Relaxed structures: P63/mcm Ti5Si3(0001) on Fd-3m C(111)

1 cell of Ti5Si3(0001) on 9 of C(111), with [2-1-10] along [10-1]; the film is strained by +1.5% and +1.5% in the plane and −0.5% along its normal. The learned potential PET-MAD placed the film on the substrate, for up to three pairs of terminations. DFT then relaxed up to 6 Å on each side of the interface, with the rest of the substrate held and the rest of the film rigid, and the same atoms of each slab alone.

The strained slab of P63/mcm Ti5Si3(0001) alone (15 Si and 25 Ti atoms), relaxed in r2SCAN+rVV10:
40
Lattice="7.5494 0 0 -3.7747 6.5379 0 0 0 25.6" pbc="T T F"
Ti 0.005 4.358 7.135
Ti -3.77 6.535 7.135
Si -0.83 2.178 8.25
Si 2.31 4.724 8.252
Si -1.465 6.17 8.252
Ti 4.762 0.475 8.539
Ti 1.814 2.177 8.541
Ti 4.762 3.88 8.54
Ti 0.006 0 9.599
Ti 0.005 4.358 9.599
Ti 2.83 0.532 10.88
Ti 5.682 2.179 10.88
Ti 2.83 3.825 10.881
Si 0.822 2.179 10.957
Si -2.29 4.741 10.956
Si 1.486 6.154 10.955
Ti 0.006 4.359 12.171
Ti -3.769 6.537 12.171
Ti 4.724 0.556 13.45
Si -0.804 2.179 13.45
Ti 1.902 2.174 13.45
Si -1.475 6.152 13.45
Ti 4.717 3.81 13.452
Si 2.299 4.745 13.451
Ti 0.006 4.359 14.729
Ti -3.768 6.537 14.729
Ti 2.847 0.557 15.944
Ti 5.655 2.179 15.947
Ti 2.845 3.802 15.946
Si 0.806 2.179 15.983
Si -2.279 4.758 15.985
Si 1.496 6.138 15.983
Ti 0.005 0.001 17.411
Ti 0.007 4.359 17.41
Ti 4.705 0.586 18.346
Ti 1.94 2.183 18.346
Si -0.841 2.18 18.447
Ti 4.707 3.78 18.351
Si 2.32 4.713 18.445
Si -1.456 6.187 18.445

The interface (126 C, 9 H, 15 Si and 25 Ti atoms), relaxed in r2SCAN+rVV10:
175
Lattice="7.5494 0 0 -3.7747 6.5379 0 0 0 40.32" pbc="T T F"
H 1.26 0.726 6.681
H 3.776 0.726 6.681
H 6.293 0.726 6.681
H 0.002 2.905 6.681
H 2.518 2.905 6.681
H 5.035 2.905 6.681
H -1.257 5.085 6.681
H 1.26 5.085 6.681
H 3.776 5.085 6.681
C 1.259 0.726 7.781
C 3.775 0.726 7.781
C 6.292 0.726 7.781
C 0 2.905 7.781
C 2.517 2.905 7.781
C 5.033 2.905 7.781
C -1.258 5.085 7.781
C 1.259 5.085 7.781
C 3.775 5.085 7.781
C 0.001 1.452 8.265
C 2.517 1.452 8.265
C 5.034 1.452 8.265
C -1.258 3.631 8.265
C 1.259 3.631 8.265
C 3.775 3.631 8.265
C -2.516 5.811 8.265
C 0.001 5.811 8.265
C 2.517 5.811 8.265
C 0 1.452 9.807
C 2.517 1.452 9.807
C 5.033 1.452 9.807
C -1.258 3.632 9.807
C 1.258 3.632 9.807
C 3.775 3.632 9.807
C -2.516 5.811 9.807
C 0 5.811 9.807
C 2.517 5.811 9.807
C 0 0 10.32
C 2.517 0 10.32
C 5.033 0 10.32
C -1.258 2.179 10.32
C 1.259 2.179 10.32
C 3.775 2.179 10.32
C -2.516 4.358 10.32
C 0 4.358 10.32
C 2.517 4.358 10.32
C 0 0 11.857
C 2.517 0 11.857
C 5.033 0 11.857
C -1.258 2.179 11.857
C 1.258 2.179 11.857
C 3.775 2.179 11.857
C -2.517 4.359 11.857
C 0 4.359 11.857
C 2.516 4.359 11.857
C 1.258 0.726 12.371
C 3.775 0.726 12.371
C 6.291 0.726 12.371
C 0 2.906 12.371
C 2.516 2.906 12.371
C 5.033 2.906 12.371
C -1.258 5.085 12.371
C 1.258 5.085 12.371
C 3.775 5.085 12.371
C 1.258 0.726 13.912
C 3.775 0.726 13.912
C 6.291 0.726 13.912
C 0 2.906 13.912
C 2.516 2.906 13.912
C 5.033 2.906 13.912
C -1.258 5.085 13.912
C 1.258 5.085 13.912
C 3.775 5.085 13.912
C 0 1.453 14.426
C 2.517 1.453 14.426
C 5.033 1.453 14.426
C -1.258 3.632 14.426
C 1.258 3.632 14.426
C 3.775 3.632 14.426
C -2.517 5.811 14.426
C 0 5.811 14.426
C 2.517 5.811 14.426
C 0 1.453 15.967
C 2.517 1.453 15.967
C 5.033 1.453 15.967
C -1.258 3.632 15.967
C 1.258 3.632 15.967
C 3.775 3.632 15.967
C -2.517 5.811 15.967
C 0 5.811 15.967
C 2.517 5.811 15.967
C 0 0 16.48
C 2.517 0 16.48
C 5.033 0 16.48
C -1.258 2.179 16.48
C 1.258 2.179 16.48
C 3.775 2.179 16.48
C -2.517 4.359 16.48
C 0 4.359 16.48
C 2.516 4.359 16.48
C 0.002 0 18.03
C 2.514 0 18.03
C 5.033 0.001 18.025
C 1.26 2.181 18.026
C 3.775 2.182 18.026
C 6.289 2.18 18.026
C -2.517 4.362 18.03
C 0 4.36 18.026
C 2.516 4.362 18.027
C 1.258 0.723 18.539
C 3.778 0.726 18.53
C 6.29 0.731 18.529
C 0.004 2.905 18.526
C 2.516 2.912 18.528
C 5.032 2.904 18.531
C -1.262 5.088 18.538
C 1.254 5.083 18.529
C 3.779 5.089 18.537
C 1.262 0.731 20.117
C 3.783 0.739 20.103
C 6.282 0.728 20.103
C 0.009 2.917 20.091
C 2.509 2.911 20.092
C 5.036 2.897 20.104
C -1.257 5.083 20.116
C 1.26 5.076 20.093
C 3.771 5.092 20.112
C -0.003 1.466 20.588
C 2.531 1.469 20.557
C 5.035 1.454 20.551
C -1.251 3.613 20.556
C 1.26 3.635 20.554
C 3.77 3.631 20.581
C 0.01 5.812 20.582
C 2.495 5.815 20.558
C -2.517 5.814 20.652
Ti 2.054 0.886 22.518
Si -0.31 1.967 22.485
Si 3.507 3.203 22.486
Ti -1.594 4.351 22.49
Ti 3.227 5.811 22.527
Si 0.516 5.861 22.484
Ti 5.01 1.484 23.505
Ti 1.248 3.671 23.49
Ti 0.305 0.928 24.884
Si 2.731 1.903 24.906
Si -1.043 3.265 24.887
Ti 4.08 4.238 24.891
Ti -0.675 5.853 24.887
Si 2.021 5.85 24.912
Ti 5.012 1.5 26.152
Ti 1.23 3.671 26.152
Ti 2.171 0.945 27.442
Si -0.248 1.88 27.441
Si 3.528 3.288 27.44
Ti -1.596 4.229 27.44
Ti 3.131 5.847 27.44
Si 0.425 5.853 27.44
Ti 5.009 1.495 28.714
Ti 1.235 3.673 28.713
Si 2.714 1.877 29.938
Si -1.06 3.29 29.936
Si 2.055 5.852 29.936
Ti 0.29 0.952 29.98
Ti 4.066 4.215 29.979
Ti -0.646 5.852 29.98
Ti 5.011 1.493 31.278
Ti 1.235 3.675 31.278
Ti 2.179 0.945 32.343
Ti -1.598 4.228 32.342
Ti 3.127 5.856 32.341
Si -0.25 1.889 32.581
Si 3.525 3.285 32.582
Si 0.432 5.854 32.586
Ti 5.006 1.502 33.735
Ti 1.232 3.671 33.736

The strained slab of P63/mcm Ti5Si3(0001) alone (15 Si and 25 Ti atoms), relaxed in r2SCAN+rVV10:
40
Lattice="7.5494 0 0 -3.7747 6.5379 0 0 0 25.6" pbc="T T F"
Si -0.266 1.983 7.079
Si 3.51 3.506 7.079
Si 0.304 6.013 7.079
Ti 2.153 1.157 7.24
Ti -1.62 4.33 7.241
Ti 3.014 6.013 7.241
Ti 4.956 1.654 8.167
Ti 1.183 3.833 8.167
Ti 0.244 1.1 9.621
Si 2.678 2.066 9.615
Si -1.096 3.421 9.616
Ti 4.019 4.388 9.622
Ti -0.716 6.013 9.621
Si 1.964 6.013 9.616
Ti 4.956 1.655 10.866
Ti 1.183 3.832 10.866
Ti 2.119 1.105 12.15
Si -0.3 2.04 12.149
Si 3.476 3.447 12.148
Ti -1.649 4.389 12.148
Si 0.373 6.013 12.148
Ti 3.078 6.007 12.148
Ti 4.956 1.654 13.422
Ti 1.182 3.832 13.421
Si 2.662 2.037 14.646
Si -1.113 3.45 14.644
Si 2.002 6.012 14.644
Ti 0.238 1.111 14.688
Ti 4.014 4.375 14.687
Ti -0.699 6.011 14.688
Ti 4.959 1.653 15.986
Ti 1.182 3.835 15.986
Ti -1.65 4.388 17.05
Ti 3.075 6.016 17.049
Ti 2.127 1.105 17.051
Si -0.302 2.048 17.288
Si 3.473 3.445 17.29
Si 0.38 6.014 17.294
Ti 4.954 1.662 18.443
Ti 1.18 3.831 18.444

The interface (126 C, 9 H, 15 Si and 25 Ti atoms), relaxed in r2SCAN+rVV10:
175
Lattice="7.5494 0 0 -3.7747 6.5379 0 0 0 40.96" pbc="T T F"
H 1.26 0.726 6.782
H 3.776 0.726 6.782
H 6.293 0.726 6.782
H 0.002 2.905 6.782
H 2.518 2.905 6.782
H 5.035 2.905 6.782
H -1.257 5.085 6.782
H 1.26 5.085 6.782
H 3.776 5.085 6.782
C 1.259 0.726 7.882
C 3.775 0.726 7.882
C 6.292 0.726 7.882
C 0 2.905 7.882
C 2.517 2.905 7.882
C 5.033 2.905 7.882
C -1.258 5.085 7.882
C 1.259 5.085 7.882
C 3.775 5.085 7.882
C 0.001 1.452 8.366
C 2.517 1.452 8.366
C 5.034 1.452 8.366
C -1.258 3.631 8.366
C 1.259 3.631 8.366
C 3.775 3.631 8.366
C -2.516 5.811 8.366
C 0.001 5.811 8.366
C 2.517 5.811 8.366
C 0 1.452 9.908
C 2.517 1.452 9.908
C 5.033 1.452 9.908
C -1.258 3.632 9.908
C 1.258 3.632 9.908
C 3.775 3.632 9.908
C -2.516 5.811 9.908
C 0 5.811 9.908
C 2.517 5.811 9.908
C 0 0 10.421
C 2.517 0 10.421
C 5.033 0 10.421
C -1.258 2.179 10.421
C 1.259 2.179 10.421
C 3.775 2.179 10.421
C -2.516 4.358 10.421
C 0 4.358 10.421
C 2.517 4.358 10.421
C 0 0 11.958
C 2.517 0 11.958
C 5.033 0 11.958
C -1.258 2.179 11.958
C 1.258 2.179 11.958
C 3.775 2.179 11.958
C -2.517 4.359 11.958
C 0 4.359 11.958
C 2.516 4.359 11.958
C 1.258 0.726 12.472
C 3.775 0.726 12.472
C 6.291 0.726 12.472
C 0 2.906 12.472
C 2.516 2.906 12.472
C 5.033 2.906 12.472
C -1.258 5.085 12.472
C 1.258 5.085 12.472
C 3.775 5.085 12.472
C 1.258 0.726 14.013
C 3.775 0.726 14.013
C 6.291 0.726 14.013
C 0 2.906 14.013
C 2.516 2.906 14.013
C 5.033 2.906 14.013
C -1.258 5.085 14.013
C 1.258 5.085 14.013
C 3.775 5.085 14.013
C 0 1.453 14.527
C 2.517 1.453 14.527
C 5.033 1.453 14.527
C -1.258 3.632 14.527
C 1.258 3.632 14.527
C 3.775 3.632 14.527
C -2.517 5.811 14.527
C 0 5.811 14.527
C 2.517 5.811 14.527
C 0 1.453 16.068
C 2.517 1.453 16.068
C 5.033 1.453 16.068
C -1.258 3.632 16.068
C 1.258 3.632 16.068
C 3.775 3.632 16.068
C -2.517 5.811 16.068
C 0 5.811 16.068
C 2.517 5.811 16.068
C 0 0 16.581
C 2.517 0 16.581
C 5.033 0 16.581
C -1.258 2.179 16.581
C 1.258 2.179 16.581
C 3.775 2.179 16.581
C -2.517 4.359 16.581
C 0 4.359 16.581
C 2.516 4.359 16.581
C -1.252 2.179 18.137
C 1.25 2.176 18.116
C 3.779 2.181 18.116
C -2.516 4.362 18.132
C 0 4.36 18.133
C 2.519 4.364 18.125
C -1.26 6.534 18.127
C 1.265 6.536 18.139
C 3.768 6.536 18.128
C 1.24 0.718 18.619
C 3.783 0.727 18.626
C 0 2.908 18.647
C 2.516 2.903 18.598
C 5.039 2.909 18.624
C -1.255 5.084 18.635
C 1.258 5.085 18.636
C 3.773 5.093 18.642
C 6.297 0.724 18.657
C 2.489 2.919 20.12
C 1.229 0.699 20.173
C 3.781 0.692 20.188
C 0.007 2.916 20.222
C 5.053 2.926 20.187
C -1.259 5.079 20.218
C 1.264 5.083 20.232
C 6.306 0.717 20.304
C 3.771 5.099 20.252
C 2.452 1.41 20.54
C 3.772 3.66 20.606
C 0.028 1.476 20.739
C 5.063 1.464 20.686
C -1.248 3.644 20.737
C 1.269 3.62 20.67
C -2.511 5.81 20.71
C -0.001 5.793 20.707
C 2.508 5.791 20.734
Ti 3.551 2.155 21.887
Ti -1.401 5.605 22.608
Si 0.961 1.651 22.72
Ti 1.488 4.399 22.709
Ti -1.466 2.576 22.855
Si 4.76 0.341 23.291
Si 4.042 4.189 23.256
Ti 3.359 6.442 24.007
Ti 3.124 1.981 24.288
Ti 0.391 2.562 25.294
Si 5.516 1.581 25.391
Si 2.445 4.22 25.36
Si 1.724 0.187 25.531
Ti 0.364 5.774 25.523
Ti 5.137 4.159 25.582
Ti 3.195 6.349 26.704
Ti 3.208 2.013 26.751
Si 4.685 0.212 27.999
Si 0.909 1.617 27.999
Ti 6.043 2.552 27.999
Ti 1.306 4.188 27.999
Si 4.015 4.181 28.001
Ti -1.515 5.809 28.001
Ti 3.202 2.002 29.273
Ti 3.204 6.361 29.268
Si 1.7 0.201 30.509
Si 5.517 1.605 30.507
Ti 0.379 2.55 30.532
Si 2.393 4.205 30.507
Ti 5.089 4.177 30.534
Ti 0.37 5.823 30.533
Ti 3.204 2.005 31.794
Ti 3.201 6.36 31.957
Ti 6.03 2.582 32.88
Ti 1.282 4.169 32.879
Ti -1.486 5.803 32.881
Si 4.665 0.23 33.103
Si 0.933 1.627 33.099
Si 4.01 4.158 33.103
Ti 3.197 2.003 34.245

The strained slab of P63/mcm Ti5Si3(0001) alone (15 Si and 25 Ti atoms), relaxed in r2SCAN+rVV10:
40
Lattice="7.5494 0 0 -3.7747 6.5379 0 0 0 25.6" pbc="T T F"
Ti 3.136 2.089 6.538
Si 0.837 1.739 7.649
Si 4.588 0.272 7.65
Si 3.983 4.254 7.651
Ti 5.934 2.602 7.911
Ti 1.292 4.255 7.91
Ti -1.593 5.947 7.913
Ti 3.136 6.447 8.819
Ti 3.135 2.088 8.982
Ti 0.312 2.63 10.238
Ti 5.017 4.263 10.24
Ti 0.304 5.91 10.24
Si 1.63 0.296 10.296
Si 5.441 1.681 10.294
Si 2.336 4.288 10.295
Ti 3.136 2.089 11.516
Ti 3.135 6.446 11.527
Si 4.617 0.297 12.8
Si 0.841 1.702 12.801
Ti 5.976 2.637 12.801
Ti 1.238 4.273 12.8
Si 3.947 4.266 12.802
Ti -1.583 5.894 12.803
Ti 3.134 2.088 14.074
Ti 3.136 6.446 14.069
Si 1.633 0.286 15.31
Si 5.449 1.69 15.309
Ti 0.312 2.635 15.334
Si 2.325 4.29 15.309
Ti 5.021 4.262 15.335
Ti 0.302 5.908 15.334
Ti 3.136 2.09 16.596
Ti 3.133 6.445 16.758
Ti 5.962 2.667 17.681
Ti 1.214 4.254 17.68
Ti -1.554 5.888 17.683
Si 4.597 0.315 17.904
Si 0.865 1.712 17.9
Si 3.942 4.243 17.904
Ti 3.129 2.088 19.047
